Relaxed structures from a DFT study of these cases:
- an O vacancy near the interface of amorphous SiO2 on amorphous InGaZnO4
- an O vacancy with added H near the interface of amorphous SiO2 on amorphous InGaZnO4

They can include metastable forms and reference structures, such as a clean host or a free molecule. Learned potentials proposed many of the starting structures, and made any amorphous part.

A periodic cell (Ga20HIn20O149Si35Zn20, charge +1), relaxed in r2SCAN:
245
Lattice="11 0 0 0 11 0 0 0 26.3236" pbc="T T T"
O 9.859 0.538 -0.002
O 6.543 4.421 0.117
O 7.671 9.954 0.178
O 6.947 1.741 0.315
O 4.565 2.658 0.311
O 4.739 10.168 0.282
Zn 8.949 2.057 0.596
Zn 0.37 5.841 0.571
O 1.555 7.469 0.579
Ga 6.322 0.098 0.781
O 2.024 10.434 0.909
In 5.467 5.949 1.031
O 9.458 6.011 1.065
O 6.767 7.515 1.125
O 10.049 9.149 1.172
Ga 0.953 8.857 1.894
In 2.102 1.509 1.957
In 8.749 7.655 1.98
O 9.018 3.187 2.135
O 0.927 4.756 2.161
Zn 4.556 9.531 2.645
O 6.078 10.87 2.555
O 4.403 5.468 2.681
O 2.737 8.593 2.847
Ga 10.625 3.621 2.868
Zn 2.67 4.53 2.959
O 10.857 7.504 3.046
O 5.999 2.914 3.125
O 3.455 0.164 3.25
O 0.453 2.003 3.172
O 0.568 10.105 3.35
Zn 7.848 2.526 3.494
O 3.116 2.783 3.583
O 8.185 8.657 3.714
Ga 5.634 4.568 3.829
O 7.056 5.731 3.939
Zn 3.642 7.182 3.863
Zn 7.398 10.366 3.932
In 5.057 1.292 4.037
Zn 0.556 6.032 4.096
Ga 2.236 10.048 4.125
O 5.155 8.332 4.237
O 8.581 0.892 4.271
O 10.311 4.506 4.519
In 10.68 0.692 4.645
O 2.458 5.821 4.561
In 10.048 8.438 4.757
Zn 6.881 7.513 4.891
Ga 2.598 2.285 5.279
O 6.158 10.971 5.322
O 1.773 0.653 5.405
In 8.382 5.022 5.449
O 7.29 3.215 5.539
O 4.811 4.679 5.468
O 2.67 9.115 5.653
O 8.737 7.054 5.823
O 4.31 1.977 5.949
O 10.57 9.993 5.927
O 0.306 7.085 5.979
Zn 5.029 9.382 5.976
Ga 3.157 5.074 6.226
O 10.162 1.925 6.321
O 1.888 3.647 6.341
In 7.981 1.333 6.388
Zn 10.888 3.717 6.387
Ga 1.854 7.791 6.625
Ga 5.636 3.582 6.768
O 6.277 8.004 6.902
O 9.506 4.866 7.292
O 3.001 6.537 7.277
In 1.995 10.633 7.279
Ga 10.021 6.74 7.403
O 6.175 1.916 7.623
O 6.673 4.983 7.623
O 4.235 10.199 7.574
O 8.121 10.635 7.601
Ga 4.568 1.006 7.701
Zn 10.014 9.995 7.786
O 4.039 4.059 7.918
Ga 7.54 8.905 7.898
O 2.799 1.385 8.179
O 1.596 8.753 8.219
O 9.253 8.214 8.258
Zn 10.415 1.781 8.399
O 8.543 2.303 8.442
Zn 5.733 6.66 8.365
O 0.369 0.125 8.543
Ga 2.446 3.153 8.462
Ga 7.978 4.085 8.636
O 0.402 6.273 8.69
O 0.603 3.368 8.758
Ga 6.886 1.483 9.394
In 2.315 7.015 9.386
O 4.371 7.65 9.429
Ga 10.788 4.816 9.608
O 6.849 9.046 9.616
O 5.08 0.734 9.665
In 4.78 9.63 9.757
O 6.666 3.324 9.924
Zn 4.891 4.16 9.885
O 8.96 4.997 9.915
Zn 0.956 9.719 10.044
O 3.184 3.092 10.253
O 6.249 6.073 10.422
O 3.444 5.62 10.572
O 2.874 10.162 10.73
O 7.701 0.698 10.839
O 10.303 10.345 10.843
In 8.363 9.615 10.933
In 3.159 1.174 10.964
O 1.408 8.041 11.081
Ga 7.914 5.87 11.23
O 0.526 5.04 11.29
Ga 4.765 6.744 11.327
O 9.762 2.551 11.392
Zn 2.343 4.302 11.515
O 8.941 7.335 11.659
Ga 10.563 0.928 11.801
In 7.737 2.655 11.829
O 1.269 1.631 11.924
O 4.769 8.518 12.012
O 5.699 2.505 12.322
In 0.158 6.94 12.35
Zn 10.566 3.871 12.581
O 7.608 4.654 12.579
In 2.706 8.96 12.733
O 7.583 9.489 12.858
O 3.591 1.118 13.043
O 4.564 5.718 13.051
O 9.917 0.087 13.382
O 2.432 4.182 13.44
O 2.194 6.885 13.38
Si 5.098 1.539 13.518
Ga 5.759 9.199 13.526
O 5.915 0.135 13.645
O 10.25 5.524 13.638
Zn 8.52 7.9 13.569
O 10.415 8.423 13.665
O 1.367 10.21 13.725
Zn 7.898 0.214 13.758
In 5.956 4.224 13.892
Si 3.111 5.629 13.878
In 1.879 2.028 13.973
O 8.2 2.115 14
O 10.841 2.701 14.111
Si 10.832 9.923 14.113
O 6.625 7.73 14.37
O 4.072 9.199 14.493
O 5.097 2.536 14.761
Si 9.457 2.561 14.96
Si 9.764 5.466 15.183
O 8.653 6.664 15.39
O 9.085 4.041 15.516
O 6.367 5.288 15.535
O 3.435 5.636 15.46
Si 6.995 6.728 15.607
O 10.362 10.045 15.672
O 2.068 1.993 15.956
O 0.03 5.689 16.145
Si 4.037 9.661 16.07
O 9.7 1.553 16.197
O 5.375 10.543 16.27
O 7.884 10.747 16.447
O 2.729 10.498 16.479
Si 9.489 0.007 16.63
O 4.407 3.703 17.009
Si 3.605 5.08 16.979
O 6.633 7.416 17.02
Si 2.447 0.979 17.123
O 4.179 8.418 17.081
Si 6.499 0.141 17.241
O 6.303 1.739 17.388
O 2.111 4.893 17.591
Si 0.596 5.445 17.629
Si 4.954 2.499 17.907
O 4.461 6.065 17.943
Si 5.237 7.468 17.851
O 3.77 1.398 17.983
O 1.257 0.886 18.216
O 9.906 10.727 18.154
O 0.573 6.891 18.356
O 10.643 4.434 18.463
O 6.444 10.482 18.725
Si 10.908 0.645 19.041
O 10.068 2.001 19.311
O 5.699 8.021 19.309
O 5.34 3.095 19.372
O 2.591 8.023 19.65
Si 10.379 3.508 19.756
Si 1.157 7.277 19.794
Si 5.845 9.538 19.889
O 4.328 9.906 20.351
O 0.242 10.941 20.447
O 3.111 3.926 20.486
O 0.153 8.299 20.543
Si 4.702 3.818 20.646
O 0.665 3.426 20.724
O 9.178 4.106 20.683
O 1.357 5.951 20.695
O 5.211 5.343 20.873
Si 3.309 8.78 20.896
Si 1.776 4.474 21.179
O 6.719 9.648 21.241
Si 0.582 9.651 21.336
O 2.153 9.55 21.726
O 4 7.623 21.813
O 5.037 2.966 21.978
Si 4.957 6.357 22.103
Si 8.849 3.873 22.244
O 7.654 2.805 22.368
O 6.416 6.929 22.448
O 10.782 9.729 22.722
O 6.058 0.728 22.784
O 1.935 4.54 22.793
O 8.872 7.873 22.825
Si 6.716 10.254 22.757
Si 6.202 2.317 22.866
O 8.399 5.258 22.99
O 10.162 3.396 23.067
O 8.289 10.445 23.137
Si 7.797 6.743 23.207
O 4.343 5.497 23.371
Si 9.4 9.307 23.387
O 5.984 9.336 23.854
Si 2.906 5.007 23.981
O 5.982 2.826 24.396
Si 10.443 3.495 24.662
O 2.33 6.329 24.749
O 7.489 6.799 24.824
O 2.966 3.739 25.029
O 9.649 9.174 24.976
O 0.502 2.363 25.177
O 10.78 4.984 25.207
O 2.834 9.062 25.167
O 3.143 0.875 25.291
H 0.082 1.503 25.4
O 8.956 3.243 25.358
In 6.217 8.435 25.622
In 8.508 5.234 25.794
Si 2.739 7.534 25.754
Si 3.062 2.391 25.979
Si 6.025 2.928 25.988
Si 3.145 10.408 26.047
O 4.31 7.236 26.202
Si 9.35 10.035 26.312

A periodic cell (Ga20HIn20O149Si35Zn20, charge +3), relaxed in HSE06:
245
Lattice="11 0 0 0 11 0 0 0 26.3236" pbc="T T T"
Si 9.45 9.899 0.092
O 6.961 1.748 0.213
O 7.772 9.748 0.214
O 4.848 3.426 0.428
O 9.872 0.354 0.507
O 2.616 2.018 0.497
H 4.013 2.901 0.531
Zn 0.575 5.696 0.498
O 1.654 7.47 0.517
Ga 6.501 0.053 0.637
Zn 9.059 2.011 0.64
In 5.492 5.587 0.92
O 9.649 5.915 0.927
O 10.091 8.8 1.115
O 6.792 7.162 1.304
In 8.749 7.349 2.043
Ga 0.804 8.489 2.013
In 1.977 1.112 2.231
O 9.007 3.161 2.174
O 0.988 4.665 2.161
O 6.23 10.857 2.392
O 4.431 5.293 2.643
Ga 10.61 3.634 2.873
O 0.869 10.308 2.857
Zn 2.701 4.292 2.98
O 2.4 8.254 3
O 3.556 10.839 3.095
O 0.4 2.008 3.221
O 6.027 2.825 3.159
O 10.723 7.37 3.173
Zn 5.066 9.483 3.186
Zn 7.876 2.444 3.532
O 3.104 2.491 3.562
Zn 3.608 6.925 3.664
O 8.128 8.524 3.709
Ga 5.682 4.495 3.834
In 5.005 1.216 3.925
Zn 7.5 10.327 3.946
O 7.147 5.582 3.975
Ga 2.273 9.82 4.057
Zn 0.601 5.94 4.207
O 5.092 7.948 4.288
O 8.596 0.827 4.367
In 10.714 0.655 4.641
O 10.311 4.449 4.554
O 2.474 5.594 4.555
Zn 6.85 7.341 4.941
In 9.864 8.249 4.885
O 5.805 10.535 4.931
O 1.846 0.509 5.3
Ga 2.672 2.145 5.371
O 4.853 4.556 5.464
In 8.398 4.905 5.535
O 7.34 3.094 5.58
O 2.728 9.019 5.665
O 10.794 9.837 5.668
O 4.427 1.863 5.907
O 8.663 6.932 5.932
O 0.289 6.989 6.016
Zn 4.899 9.131 6.066
Ga 3.217 4.977 6.235
O 1.944 3.542 6.341
O 10.285 1.836 6.353
Zn 10.954 3.653 6.42
In 8.167 1.379 6.523
Ga 1.866 7.687 6.614
Ga 5.686 3.466 6.769
O 6.269 7.908 6.955
O 8.253 10.396 7.078
In 2.047 10.526 7.239
O 9.562 4.778 7.323
O 3.007 6.44 7.272
Ga 10.059 6.636 7.496
O 6.727 4.872 7.598
Zn 10.112 9.876 7.567
O 4.24 10.128 7.63
Ga 4.581 0.926 7.7
O 6.233 1.758 7.652
Ga 7.578 8.864 7.846
O 4.083 3.946 7.902
O 2.792 1.349 7.984
O 9.3 8.177 8.22
O 1.595 8.668 8.176
O 0.38 0.001 8.445
Zn 5.771 6.61 8.413
Zn 10.49 1.699 8.495
O 8.603 2.241 8.486
Ga 2.464 3.075 8.456
Ga 8.003 4.016 8.672
O 0.438 6.186 8.732
O 0.628 3.308 8.777
In 2.319 6.995 9.405
Ga 6.746 1.485 9.509
O 4.36 7.646 9.452
O 6.9 9.251 9.519
O 4.986 0.729 9.698
Ga 10.809 4.74 9.661
In 4.77 9.61 9.811
O 6.647 3.325 9.917
Zn 4.85 4.108 9.884
O 8.975 4.977 9.915
Zn 0.925 9.71 10.053
O 3.15 3.021 10.237
O 6.295 6.156 10.391
O 3.494 5.571 10.54
O 2.848 10.169 10.766
O 10.294 10.449 10.812
O 7.673 0.742 10.875
In 8.376 9.679 10.934
In 3.153 1.157 11.08
O 1.379 8.032 11.059
Ga 7.94 5.898 11.214
O 0.535 5.034 11.323
Ga 4.778 6.747 11.318
O 9.769 2.578 11.423
Zn 2.352 4.293 11.498
O 8.953 7.364 11.64
Ga 10.574 0.965 11.871
In 7.75 2.688 11.87
O 1.277 1.657 11.992
O 4.763 8.537 11.998
O 5.699 2.514 12.292
In 0.136 6.962 12.361
Zn 10.562 3.902 12.633
O 7.573 4.69 12.551
In 2.682 8.968 12.752
O 7.559 9.512 12.815
O 4.563 5.758 13.036
O 3.603 1.188 13.115
O 2.189 6.912 13.342
O 9.904 0.084 13.396
O 2.447 4.221 13.421
Si 5.133 1.592 13.53
Ga 5.741 9.246 13.519
O 5.926 0.175 13.65
O 10.197 5.565 13.64
Zn 8.492 7.933 13.559
Zn 7.899 0.235 13.739
O 10.383 8.433 13.681
O 1.334 10.181 13.752
In 5.971 4.3 13.908
Si 3.108 5.669 13.859
In 1.889 2.128 14.011
O 8.211 2.14 13.991
O 10.832 2.723 14.149
Si 10.803 9.922 14.154
O 6.615 7.809 14.386
O 4.051 9.289 14.469
O 5.188 2.603 14.753
Si 9.438 2.592 14.982
Si 9.717 5.512 15.19
O 3.398 5.696 15.437
O 8.614 6.707 15.406
O 9.056 4.078 15.513
O 6.326 5.378 15.538
Si 6.964 6.808 15.629
O 10.282 10.066 15.696
O 2.144 2.129 15.96
Si 4 9.754 16.047
O 10.989 5.754 16.133
O 9.649 1.577 16.21
O 5.347 10.614 16.278
O 2.716 10.617 16.472
O 7.843 10.78 16.589
Si 9.449 0.041 16.681
O 4.354 3.773 16.982
Si 3.551 5.148 16.958
O 6.574 7.499 17.031
O 4.102 8.481 17.022
Si 2.459 1.098 17.123
Si 6.432 0.218 17.29
O 6.272 1.822 17.409
O 2.062 5.001 17.579
Si 0.546 5.538 17.619
Si 5.152 7.543 17.81
Si 4.931 2.603 17.902
O 4.405 6.133 17.918
O 3.76 1.493 18.024
O 1.225 1.065 18.156
O 9.933 10.808 18.192
O 0.477 6.984 18.344
O 10.611 4.509 18.448
O 6.247 10.6 18.784
Si 10.932 0.765 19.032
O 5.323 3.269 19.336
O 5.527 8.113 19.281
O 10.061 2.09 19.374
O 2.434 8.096 19.734
Si 10.417 3.603 19.759
Si 0.976 7.391 19.804
Si 5.633 9.606 19.88
O 0.4 0.057 20.395
O 3.171 4.338 20.456
O 10.962 8.432 20.515
O 4.143 9.955 20.454
O 0.767 3.509 20.643
Si 4.74 4.044 20.595
O 9.267 4.259 20.73
O 1.126 6.077 20.732
O 5.405 5.502 20.89
Si 3.139 8.808 21
Si 1.759 4.658 21.133
O 6.54 9.624 21.234
Si 0.408 9.763 21.326
O 3.955 7.657 21.846
O 5.004 3.137 21.918
O 1.934 9.481 21.884
Si 4.996 6.454 22.124
Si 8.93 3.977 22.269
O 7.635 3.053 22.388
O 6.204 0.919 22.452
O 10.325 10.067 22.495
Si 6.358 10.355 22.648
O 1.922 4.683 22.745
O 6.404 7.071 22.654
Si 6.188 2.478 22.756
O 8.96 7.882 22.847
O 10.224 3.364 23.012
O 8.511 5.328 23.165
O 4.398 5.504 23.324
Si 7.848 6.823 23.291
Si 9.21 9.385 23.411
O 5.025 9.899 23.517
O 7.707 10.045 23.514
Si 2.993 4.92 23.906
O 5.903 2.71 24.342
Si 10.717 3.296 24.555
O 3.242 0.66 24.706
O 3.117 3.469 24.674
O 0.88 2.165 24.764
Si 4.034 10.227 24.773
O 2.522 6.128 24.912
O 7.638 6.93 24.913
O 9.786 9.399 24.917
O 3.042 8.948 25.043
O 0.049 4.781 25.141
Si 2.447 2.055 25.197
O 9.309 3.028 25.361
In 8.833 5.132 25.593
Si 2.895 7.471 25.758
Si 6.184 3.013 25.875
In 6.358 8.247 25.927
O 5.151 10.129 26.028
O 6.916 4.443 26.146
O 4.452 7.172 26.272

A periodic cell (Ga20HIn20O149Si35Zn20, charge +3), relaxed in HSE06:
245
Lattice="11 0 0 0 11 0 0 0 26.3236" pbc="T T T"
O 4.151 2.776 0.037
O 6.313 4.442 0.047
Si 9.333 10.066 0.049
O 7.651 9.95 0.133
O 9.772 0.562 0.245
O 6.722 1.859 0.401
O 1.46 7.597 0.522
O 2.454 0.135 0.688
Ga 6.297 0.109 0.721
Zn 8.874 2.103 0.668
Zn 0.258 5.969 0.835
O 9.326 6.073 0.896
In 5.279 6.03 1
O 6.645 7.516 1.01
O 9.951 9.085 1.222
In 8.543 7.653 1.883
Ga 0.771 8.646 2.041
O 8.809 3.239 2.205
O 0.784 4.685 2.204
In 1.864 1.046 2.347
O 5.955 10.702 2.449
O 4.272 5.345 2.611
Zn 4.522 9.379 2.819
Ga 10.444 3.586 2.909
O 2.579 8.457 2.88
Zn 2.546 4.368 2.983
O 5.815 2.779 3.127
O 10.767 7.411 3.102
O 0.71 10.263 3.066
O 0.195 1.936 3.16
O 3.43 10.931 3.439
Zn 7.691 2.447 3.527
O 2.866 2.556 3.527
O 8.022 8.515 3.677
Ga 5.497 4.458 3.791
O 6.923 5.588 3.943
Zn 3.489 7.03 3.891
Zn 7.295 10.269 3.894
In 4.983 1.156 4.078
Zn 0.448 5.906 4.224
Ga 2.12 9.861 4.229
O 8.442 0.794 4.258
O 5.011 8.139 4.288
O 10.166 4.426 4.565
O 2.346 5.656 4.568
In 10.518 0.616 4.664
In 9.769 8.195 4.821
Zn 6.72 7.345 4.928
Ga 2.49 2.142 5.327
O 6.021 10.79 5.272
O 1.629 0.519 5.4
O 4.671 4.537 5.432
O 7.161 3.078 5.522
In 8.226 4.885 5.485
O 2.543 8.938 5.714
O 10.576 9.797 5.695
O 8.526 6.903 5.849
O 4.21 1.868 5.925
O 0.141 6.945 6.013
Zn 4.945 9.258 6.046
O 10.028 1.804 6.333
O 1.759 3.529 6.308
Ga 3.052 4.938 6.268
In 7.88 1.262 6.428
Zn 10.769 3.589 6.454
Ga 1.687 7.641 6.688
Ga 5.516 3.482 6.76
O 6.184 7.92 6.96
O 9.374 4.753 7.294
O 2.861 6.408 7.297
O 8.145 10.438 7.324
In 1.932 10.502 7.316
Ga 9.922 6.575 7.49
O 6.053 1.813 7.624
O 6.57 4.875 7.577
Zn 9.998 9.827 7.601
O 4.119 10.121 7.597
Ga 4.445 0.923 7.732
O 3.901 3.933 7.885
Ga 7.478 8.834 7.909
O 2.668 1.306 8.09
O 9.185 8.106 8.207
O 1.459 8.641 8.236
O 8.403 2.216 8.448
Zn 5.677 6.596 8.412
Zn 10.268 1.636 8.464
Ga 2.307 3.038 8.479
O 0.243 10.983 8.472
Ga 7.867 4.014 8.647
O 0.464 3.254 8.74
O 0.338 6.131 8.702
In 2.236 6.941 9.428
O 4.274 7.612 9.438
Ga 6.689 1.503 9.454
O 6.813 9.157 9.6
O 4.931 0.693 9.682
Ga 10.711 4.698 9.661
In 4.7 9.576 9.819
O 6.526 3.329 9.908
Zn 4.735 4.067 9.883
O 8.883 4.933 9.893
Zn 0.83 9.663 10.087
O 3.039 2.997 10.241
O 6.258 6.153 10.396
O 3.436 5.536 10.557
O 2.779 10.129 10.749
O 7.583 0.739 10.832
O 10.228 10.416 10.875
In 8.282 9.733 10.966
In 3.062 1.12 11.067
O 1.328 7.985 11.072
Ga 7.89 5.85 11.226
O 0.475 4.999 11.304
Ga 4.74 6.709 11.315
O 9.711 2.526 11.428
Zn 2.285 4.261 11.53
O 8.942 7.276 11.685
Ga 10.532 0.935 11.927
In 7.699 2.609 11.89
O 1.227 1.642 12.017
O 4.733 8.509 11.971
O 5.648 2.505 12.307
In 0.092 6.926 12.379
Zn 10.501 3.872 12.616
O 7.561 4.62 12.552
In 2.666 8.919 12.739
O 7.563 9.503 12.873
O 4.541 5.718 13.028
O 3.551 1.145 13.097
O 2.175 6.874 13.345
O 2.431 4.185 13.448
O 9.884 0.056 13.466
Si 5.079 1.544 13.517
Ga 5.737 9.199 13.486
O 5.896 0.145 13.613
Zn 8.49 7.897 13.555
O 10.262 5.513 13.693
O 10.383 8.406 13.719
O 1.34 10.159 13.701
In 5.928 4.231 13.885
Si 3.096 5.638 13.865
Zn 7.863 0.168 13.983
In 1.869 2.1 14.045
O 8.192 2.099 14.028
O 10.814 2.709 14.126
Si 10.829 9.895 14.162
O 6.583 7.72 14.329
O 4.064 9.229 14.437
O 5.105 2.543 14.752
Si 9.437 2.581 14.979
Si 9.726 5.473 15.22
O 3.411 5.672 15.44
O 8.614 6.67 15.362
O 9.035 4.051 15.523
O 6.337 5.295 15.508
Si 6.963 6.73 15.569
O 10.441 10.07 15.742
O 2 2.011 16.018
Si 4.053 9.693 16.01
O 9.74 1.608 16.226
O 10.934 5.689 16.244
O 5.413 10.545 16.214
O 7.931 10.832 16.276
O 2.767 10.544 16.428
Si 9.536 0.064 16.63
O 4.393 3.747 16.98
Si 3.577 5.114 16.956
O 6.621 7.418 16.978
O 4.181 8.436 16.988
Si 6.549 0.2 17.124
Si 2.453 0.98 17.139
O 6.301 1.783 17.294
O 2.082 4.875 17.545
Si 0.598 5.495 17.686
Si 4.96 2.534 17.845
Si 5.224 7.507 17.788
O 4.414 6.124 17.912
O 3.785 1.433 17.961
O 9.843 10.842 18.185
O 1.303 0.781 18.262
O 0.704 6.997 18.296
O 6.654 10.538 18.589
O 10.669 4.563 18.657
Si 10.95 0.613 19.094
O 5.728 8.133 19.204
O 5.377 3.13 19.298
O 10.282 2.039 19.479
O 2.766 8.3 19.487
Si 1.475 7.338 19.654
Si 6.001 9.644 19.748
Si 10.558 3.554 19.909
O 2.026 5.924 20.208
O 4.524 10.158 20.206
O 0.225 10.765 20.436
Si 4.996 3.873 20.647
O 5.26 5.475 20.645
O 0.489 8.113 20.68
Si 3.52 9.017 20.733
O 0.925 3.574 20.755
O 3.427 3.73 20.99
O 9.431 4.023 21.019
Si 2.087 4.6 21.093
O 6.907 9.691 21.078
Si 0.772 9.568 21.354
O 4.35 7.885 21.573
O 2.366 9.686 21.649
Si 5.237 6.57 21.822
O 5.841 3.215 21.851
O 6.801 6.814 22.154
Si 9.227 3.799 22.591
O 1.956 5.196 22.608
Si 6.944 10.239 22.603
O 6.33 0.742 22.703
O 0.036 9.602 22.782
Si 6.567 2.304 22.931
O 8.151 2.66 22.941
O 9.127 7.78 22.994
O 8.519 10.374 22.98
O 4.559 5.905 23.171
Si 7.968 6.705 23.224
O 8.654 5.185 23.333
O 10.621 3.433 23.381
Si 9.61 9.282 23.414
O 6.215 9.245 23.632
Si 3.121 5.419 23.679
O 5.975 2.736 24.393
O 3.315 3.956 24.357
O 3.168 1.067 24.71
H 0.902 5.776 24.722
O 2.458 6.561 24.672
O 7.385 6.782 24.761
Si 0.001 3.627 24.933
O 9.767 9.313 25.018
Si 2.95 2.616 25.183
O 0.273 5.244 25.244
O 2.733 9.3 25.171
O 1.324 2.818 25.487
In 6.195 8.516 25.487
Si 3.298 10.75 25.715
O 9.605 3.485 25.768
In 8.288 5.156 25.752
Si 2.693 7.779 25.75
Si 5.75 2.935 25.961
O 4.892 10.412 26.061
O 4.227 7.478 26.269

A periodic cell (Ga20HIn20O149Si35Zn20, charge +1), relaxed in HSE06:
245
Lattice="11 0 0 0 11 0 0 0 26.3236" pbc="T T T"
O 6.436 4.433 0.033
Si 9.326 10.038 0.095
O 4.339 2.704 0.184
O 7.641 9.93 0.187
O 9.818 0.498 0.383
O 6.837 1.829 0.37
O 1.462 7.628 0.513
Zn 8.894 2.081 0.581
Zn 0.264 5.963 0.639
Ga 6.3 0.132 0.727
H 2.186 2.591 0.85
In 5.247 5.934 0.816
O 2.39 10.702 0.903
O 9.307 6.03 1.071
O 6.509 7.538 1.068
O 9.936 9.016 1.229
In 8.441 7.647 1.863
Ga 0.815 8.713 1.998
In 1.944 1.168 2.227
O 8.924 3.215 2.161
O 0.833 4.791 2.194
O 5.965 10.763 2.475
O 4.327 5.399 2.573
Zn 4.498 9.442 2.756
Ga 10.527 3.637 2.863
Zn 2.604 4.4 2.901
O 2.646 8.51 2.882
O 5.902 2.836 3.145
O 10.889 7.499 3.148
O 0.7 10.302 3.102
O 0.341 2.032 3.232
O 3.457 0.017 3.467
Zn 7.767 2.475 3.456
O 2.987 2.63 3.543
O 8.042 8.547 3.681
Ga 5.537 4.522 3.757
Zn 3.569 7.062 3.824
Zn 7.329 10.31 3.859
O 6.964 5.645 3.958
In 5.022 1.223 4.071
Zn 0.534 5.954 4.124
O 8.49 0.832 4.227
Ga 2.15 9.918 4.191
O 5.046 8.229 4.31
O 10.227 4.476 4.542
In 10.572 0.644 4.612
O 2.418 5.697 4.551
In 9.833 8.232 4.779
Zn 6.757 7.402 4.917
Ga 2.515 2.183 5.282
O 6.125 10.896 5.3
O 1.645 0.576 5.429
O 4.727 4.578 5.423
In 8.297 4.926 5.437
O 7.213 3.133 5.553
O 2.522 9.021 5.717
O 10.498 9.864 5.72
O 4.224 1.893 5.943
O 8.586 6.944 5.852
O 0.186 6.979 6.015
Zn 5.01 9.331 6.015
Ga 3.093 4.981 6.227
O 10.05 1.838 6.308
O 1.808 3.556 6.33
In 7.888 1.262 6.37
Zn 10.801 3.626 6.372
Ga 5.577 3.527 6.741
Ga 1.729 7.681 6.669
O 6.225 7.968 6.964
O 9.411 4.783 7.29
O 2.895 6.436 7.289
In 1.959 10.546 7.296
Ga 9.948 6.623 7.451
O 8.128 10.536 7.478
O 6.088 1.859 7.62
O 6.586 4.92 7.62
Zn 9.995 9.885 7.609
O 4.173 10.157 7.579
Ga 4.48 0.968 7.711
O 3.949 3.966 7.886
Ga 7.508 8.867 7.927
O 2.711 1.312 8.169
O 9.215 8.145 8.22
O 1.522 8.674 8.244
Zn 10.31 1.681 8.386
O 8.443 2.249 8.445
Ga 2.346 3.073 8.441
Zn 5.706 6.626 8.398
O 0.275 0.015 8.475
Ga 7.913 4.042 8.624
O 0.353 6.18 8.71
O 0.508 3.279 8.752
Ga 6.77 1.51 9.41
In 2.266 6.961 9.407
O 4.31 7.633 9.442
Ga 10.742 4.728 9.637
O 6.827 9.12 9.63
O 4.992 0.708 9.675
Zn 4.783 4.088 9.841
In 4.725 9.605 9.773
O 6.579 3.333 9.919
O 8.913 4.941 9.904
Zn 0.865 9.671 10.049
O 3.08 3.035 10.233
O 6.271 6.151 10.413
O 3.453 5.569 10.556
O 2.816 10.142 10.743
O 7.622 0.743 10.828
O 10.26 10.39 10.88
In 3.094 1.142 11.007
In 8.304 9.734 10.956
O 1.361 8.001 11.079
Ga 7.908 5.854 11.223
O 0.495 5.009 11.3
Ga 4.756 6.728 11.313
O 9.735 2.529 11.443
Zn 2.314 4.283 11.515
O 8.959 7.28 11.689
Ga 10.554 0.929 11.897
In 7.718 2.636 11.853
O 1.252 1.627 11.997
O 4.741 8.509 12.001
O 5.685 2.512 12.321
In 0.113 6.929 12.363
Zn 10.536 3.871 12.613
O 7.584 4.633 12.562
In 2.681 8.93 12.727
O 7.573 9.509 12.87
O 4.554 5.719 13.04
O 3.577 1.147 13.059
O 2.441 4.186 13.44
O 2.188 6.877 13.358
O 9.904 0.063 13.452
Si 5.093 1.547 13.513
Ga 5.745 9.203 13.503
O 5.907 0.146 13.632
Zn 8.503 7.903 13.551
O 10.277 5.517 13.686
O 10.398 8.408 13.706
O 1.357 10.159 13.721
Zn 7.88 0.192 13.932
In 5.942 4.23 13.879
Si 3.107 5.637 13.87
In 1.895 2.082 14.02
O 8.213 2.113 14.028
O 10.844 2.708 14.131
Si 10.836 9.897 14.154
O 6.612 7.735 14.352
O 4.069 9.228 14.466
O 5.1 2.547 14.749
Si 9.464 2.577 14.979
Si 9.76 5.479 15.218
O 3.414 5.659 15.449
O 8.638 6.666 15.378
O 9.089 4.051 15.539
O 6.36 5.295 15.504
Si 6.986 6.731 15.584
O 10.417 10.053 15.726
O 2.046 1.999 15.995
Si 4.055 9.686 16.041
O 9.745 1.584 16.216
O 10.988 5.725 16.216
O 5.409 10.547 16.236
O 7.92 10.813 16.336
O 2.769 10.534 16.476
Si 9.528 0.043 16.636
O 4.395 3.735 16.982
Si 3.59 5.107 16.968
O 6.633 7.411 16.995
O 4.192 8.431 17.025
Si 6.536 0.184 17.171
Si 2.463 0.992 17.152
O 6.304 1.772 17.324
O 2.101 4.902 17.581
Si 0.603 5.495 17.68
Si 5.238 7.494 17.817
Si 4.972 2.541 17.874
O 4.443 6.103 17.92
O 3.789 1.442 17.987
O 9.872 10.804 18.179
O 1.285 0.839 18.252
O 0.666 6.959 18.361
O 10.65 4.528 18.565
O 6.576 10.518 18.638
Si 10.926 0.659 19.08
O 5.724 8.093 19.243
O 5.419 3.17 19.302
O 10.17 2.056 19.377
O 2.697 8.178 19.585
Si 10.451 3.563 19.844
Si 1.333 7.325 19.769
Si 5.944 9.606 19.805
O 4.447 10.064 20.25
O 1.701 5.964 20.544
O 0.212 10.892 20.461
O 3.247 3.756 20.616
Si 4.845 3.867 20.623
O 0.323 8.248 20.626
O 0.771 3.518 20.752
O 9.278 4.107 20.84
O 5.162 5.451 20.767
Si 3.431 8.945 20.815
O 6.847 9.682 21.13
Si 1.946 4.504 21.169
Si 0.681 9.65 21.365
O 4.206 7.825 21.701
O 2.275 9.684 21.666
O 5.43 3.107 21.908
Si 5.079 6.503 21.987
O 6.613 6.878 22.291
Si 9.048 3.874 22.423
O 7.937 2.734 22.63
O 6.203 0.735 22.699
Si 6.861 10.259 22.653
O 2.04 4.722 22.767
O 10.929 9.679 22.776
Si 6.402 2.312 22.89
O 8.998 7.86 22.951
O 8.43 10.442 23.035
O 10.418 3.504 23.192
O 8.499 5.242 23.169
Si 7.873 6.755 23.25
O 4.423 5.778 23.302
Si 9.519 9.328 23.43
O 6.148 9.277 23.696
Si 2.975 5.343 23.908
O 5.993 2.749 24.391
O 2.291 6.681 24.54
Si 10.793 3.675 24.771
O 7.437 6.814 24.834
O 3.18 4.203 25.05
O 9.719 9.329 25.026
O 3.003 1.128 25.105
O 2.743 9.315 25.112
O 1.096 2.834 25.2
O 10.818 5.237 25.227
O 9.334 3.278 25.488
In 6.126 8.517 25.538
Si 2.745 2.688 25.672
In 8.509 5.188 25.722
Si 2.631 7.788 25.666
Si 3.232 10.698 25.856
Si 5.838 2.932 25.972
O 4.174 7.411 26.152
O 4.858 10.384 26.163
